Relaxed surfaces of CuAg5 (P4/nmm)

Miller indices refer to the conventional cell with roughly a = 2.9 Å, c = 23.8 Å. A slab's termination, or an adsorbate's site, needn't be the most stable one. Unless it was free, the lattice is the bulk crystal's, which may come from another functional.

A (001) slab (10 Ag and 2 Cu atoms), relaxed in r2SCAN with the first 8 atoms held:
12
Lattice="2.893 0 0 0 2.893 0 0 0 35.7284" pbc="T T F"
Ag 2.17 2.17 11.325
Cu 0.723 0.723 13.065
Cu 2.17 2.17 14.424
Ag 0.723 0.723 16.164
Ag 2.17 2.17 18.229
Ag 0.723 0.723 20.289
Ag 2.17 2.17 22.349
Ag 0.723 0.723 24.409
Ag 2.17 2.17 7.243
Ag 0.723 0.723 9.257
Ag 2.17 2.17 26.48
Ag 0.723 0.723 28.497

A (001) slab with H added as an adsorbate (40 Ag, 8 Cu and 1 H atoms), relaxed in r2SCAN with the first 40 atoms held:
49
Lattice="5.786 0 0 0 5.786 0 0 0 35.7284" pbc="T T F"
Ag 2.17 2.17 5.993
Ag 5.063 2.17 5.993
Ag 2.17 5.063 5.993
Ag 5.063 5.063 5.993
Ag 0.723 0.723 8.007
Ag 3.616 0.723 8.007
Ag 0.723 3.616 8.007
Ag 3.616 3.616 8.007
Ag 2.17 2.17 10.075
Ag 5.063 2.17 10.075
Ag 2.17 5.063 10.075
Ag 5.063 5.063 10.075
Cu 0.723 0.723 11.815
Cu 3.616 0.723 11.815
Cu 0.723 3.616 11.815
Cu 3.616 3.616 11.815
Cu 2.17 2.17 13.174
Cu 5.063 2.17 13.174
Cu 2.17 5.063 13.174
Cu 5.063 5.063 13.174
Ag 0.723 0.723 14.914
Ag 3.616 0.723 14.914
Ag 0.723 3.616 14.914
Ag 3.616 3.616 14.914
Ag 2.17 2.17 16.979
Ag 5.063 2.17 16.979
Ag 2.17 5.063 16.979
Ag 5.063 5.063 16.979
Ag 0.723 0.723 19.039
Ag 3.616 0.723 19.039
Ag 0.723 3.616 19.039
Ag 3.616 3.616 19.039
Ag 2.17 2.17 21.099
Ag 5.063 2.17 21.099
Ag 2.17 5.063 21.099
Ag 5.063 5.063 21.099
Ag 0.723 0.723 23.159
Ag 3.616 0.723 23.159
Ag 0.723 3.616 23.159
Ag 3.616 3.616 23.159
Ag 2.17 2.171 25.161
Ag 5.063 2.171 25.22
Ag 2.17 5.064 25.22
Ag 5.063 5.064 25.303
Ag 0.735 0.735 27.281
Ag 3.607 0.735 27.281
Ag 0.735 3.606 27.281
Ag 3.605 3.606 27.281
H 2.169 2.172 27.835

A (001) slab with H added as an adsorbate (40 Ag, 8 Cu and 1 H atoms), relaxed in r2SCAN with the first 40 atoms held:
49
Lattice="5.786 0 0 0 5.786 0 0 0 35.7284" pbc="T T F"
Ag 0.723 0.723 5.981
Ag 3.616 0.723 5.981
Ag 0.723 3.616 5.981
Ag 3.616 3.616 5.981
Ag 2.17 2.17 7.998
Ag 5.063 2.17 7.998
Ag 2.17 5.063 7.998
Ag 5.063 5.063 7.998
Ag 0.723 0.723 10.069
Ag 3.616 0.723 10.069
Ag 0.723 3.616 10.069
Ag 3.616 3.616 10.069
Ag 2.17 2.17 12.129
Ag 5.063 2.17 12.129
Ag 2.17 5.063 12.129
Ag 5.063 5.063 12.129
Ag 0.723 0.723 14.19
Ag 3.616 0.723 14.19
Ag 0.723 3.616 14.19
Ag 3.616 3.616 14.19
Ag 2.17 2.17 16.249
Ag 5.063 2.17 16.249
Ag 2.17 5.063 16.249
Ag 5.063 5.063 16.249
Ag 0.723 0.723 18.315
Ag 3.616 0.723 18.315
Ag 0.723 3.616 18.315
Ag 3.616 3.616 18.315
Cu 2.17 2.17 20.055
Cu 5.063 2.17 20.055
Cu 2.17 5.063 20.055
Cu 5.063 5.063 20.055
Cu 0.723 0.723 21.413
Cu 3.616 0.723 21.413
Cu 0.723 3.616 21.413
Cu 3.616 3.616 21.413
Ag 2.17 2.17 23.153
Ag 5.063 2.17 23.153
Ag 2.17 5.063 23.153
Ag 5.063 5.063 23.153
Ag 0.721 0.723 25.211
Ag 0.721 3.617 25.155
Ag 3.615 3.617 25.211
Ag 3.614 0.726 25.293
Ag 2.158 2.18 27.271
Ag 5.072 2.183 27.269
Ag 2.154 5.052 27.266
Ag 5.068 5.055 27.264
H 0.738 3.576 27.812

A (001) slab with H added as an adsorbate (40 Ag, 8 Cu and 1 H atoms), relaxed in r2SCAN with the first 40 atoms held:
49
Lattice="5.786 0 0 0 5.786 0 0 0 35.7284" pbc="T T F"
Ag 2.17 2.17 5.993
Ag 5.063 2.17 5.993
Ag 2.17 5.063 5.993
Ag 5.063 5.063 5.993
Ag 0.723 0.723 8.007
Ag 3.616 0.723 8.007
Ag 0.723 3.616 8.007
Ag 3.616 3.616 8.007
Ag 2.17 2.17 10.075
Ag 5.063 2.17 10.075
Ag 2.17 5.063 10.075
Ag 5.063 5.063 10.075
Cu 0.723 0.723 11.815
Cu 3.616 0.723 11.815
Cu 0.723 3.616 11.815
Cu 3.616 3.616 11.815
Cu 2.17 2.17 13.174
Cu 5.063 2.17 13.174
Cu 2.17 5.063 13.174
Cu 5.063 5.063 13.174
Ag 0.723 0.723 14.914
Ag 3.616 0.723 14.914
Ag 0.723 3.616 14.914
Ag 3.616 3.616 14.914
Ag 2.17 2.17 16.979
Ag 5.063 2.17 16.979
Ag 2.17 5.063 16.979
Ag 5.063 5.063 16.979
Ag 0.723 0.723 19.039
Ag 3.616 0.723 19.039
Ag 0.723 3.616 19.039
Ag 3.616 3.616 19.039
Ag 2.17 2.17 21.099
Ag 5.063 2.17 21.099
Ag 2.17 5.063 21.099
Ag 5.063 5.063 21.099
Ag 0.723 0.723 23.159
Ag 3.616 0.723 23.159
Ag 0.723 3.616 23.159
Ag 3.616 3.616 23.159
Ag 2.162 2.162 25.227
Ag 5.071 2.162 25.227
Ag 2.162 5.071 25.227
Ag 5.071 5.071 25.227
Ag 3.616 3.616 27.211
Ag 0.723 0.723 27.315
Ag 3.616 0.723 27.274
Ag 0.723 3.616 27.274
H 0.723 0.723 28.971

A (001) slab with CO added as an adsorbate (40 Ag, 1 C, 8 Cu and 1 O atoms), relaxed in r2SCAN with the first 40 atoms held:
50
Lattice="5.786 0 0 0 5.786 0 0 0 35.7284" pbc="T T F"
Ag 2.17 2.17 5.993
Ag 5.063 2.17 5.993
Ag 2.17 5.063 5.993
Ag 5.063 5.063 5.993
Ag 0.723 0.723 8.007
Ag 3.616 0.723 8.007
Ag 0.723 3.616 8.007
Ag 3.616 3.616 8.007
Ag 2.17 2.17 10.075
Ag 5.063 2.17 10.075
Ag 2.17 5.063 10.075
Ag 5.063 5.063 10.075
Cu 0.723 0.723 11.815
Cu 3.616 0.723 11.815
Cu 0.723 3.616 11.815
Cu 3.616 3.616 11.815
Cu 2.17 2.17 13.174
Cu 5.063 2.17 13.174
Cu 2.17 5.063 13.174
Cu 5.063 5.063 13.174
Ag 0.723 0.723 14.914
Ag 3.616 0.723 14.914
Ag 0.723 3.616 14.914
Ag 3.616 3.616 14.914
Ag 2.17 2.17 16.979
Ag 5.063 2.17 16.979
Ag 2.17 5.063 16.979
Ag 5.063 5.063 16.979
Ag 0.723 0.723 19.039
Ag 3.616 0.723 19.039
Ag 0.723 3.616 19.039
Ag 3.616 3.616 19.039
Ag 2.17 2.17 21.099
Ag 5.063 2.17 21.099
Ag 2.17 5.063 21.099
Ag 5.063 5.063 21.099
Ag 0.723 0.723 23.159
Ag 3.616 0.723 23.159
Ag 0.723 3.616 23.159
Ag 3.616 3.616 23.159
Ag 2.159 2.159 25.225
Ag 5.073 2.159 25.225
Ag 2.16 5.072 25.225
Ag 5.073 5.073 25.225
Ag 3.616 0.723 27.222
Ag 0.723 3.616 27.222
Ag 3.616 3.616 27.215
Ag 0.723 0.723 27.324
C 0.722 0.728 29.466
O 0.719 0.736 30.6
